Relaxed crystal structures

Ra3WN4 (Pbca), relaxed in r2SCAN:
{"group": "Pbca", "cell": {"a": 10.783, "b": 12.47, "c": 11.106}, "sites": [["Ra", "8c", 0.0347, 0.1056, 0.1242], ["Ra", "8c", 0.1209, 0.6435, 0.0311], ["Ra", "8c", 0.2004, 0.1202, 0.7262], ["W", "8c", 0.2019, 0.1143, 0.4049], ["N", "8c", 0.0807, 0.0179, 0.3495], ["N", "8c", 0.126, 0.219, 0.4997], ["N", "8c", 0.1895, 0.5393, 0.5065], ["N", "8c", 0.2098, 0.6752, 0.2752]]}

Sr3MoN4 (Pbca), relaxed in r2SCAN:
{"group": "Pbca", "cell": {"a": 9.725, "b": 11.564, "c": 10.504}, "sites": [["Sr", "8c", 0.0271, 0.1032, 0.1254], ["Sr", "8c", 0.1337, 0.6449, 0.027], ["Sr", "8c", 0.1936, 0.116, 0.7119], ["Mo", "8c", 0.1905, 0.1123, 0.3996], ["N", "8c", 0.0583, 0.0074, 0.3422], ["N", "8c", 0.1115, 0.2237, 0.5033], ["N", "8c", 0.1877, 0.531, 0.5042], ["N", "8c", 0.2149, 0.6783, 0.2633]]}

Ra3MoN4 (Pbca), relaxed in r2SCAN:
{"group": "Pbca", "cell": {"a": 10.748, "b": 12.439, "c": 11.083}, "sites": [["Ra", "8c", 0.0339, 0.1059, 0.1248], ["Ra", "8c", 0.1213, 0.6435, 0.0304], ["Ra", "8c", 0.2002, 0.1196, 0.7258], ["Mo", "8c", 0.2014, 0.1141, 0.4049], ["N", "8c", 0.08, 0.0179, 0.3497], ["N", "8c", 0.1261, 0.2184, 0.4999], ["N", "8c", 0.1899, 0.5388, 0.506], ["N", "8c", 0.2103, 0.6748, 0.2753]]}
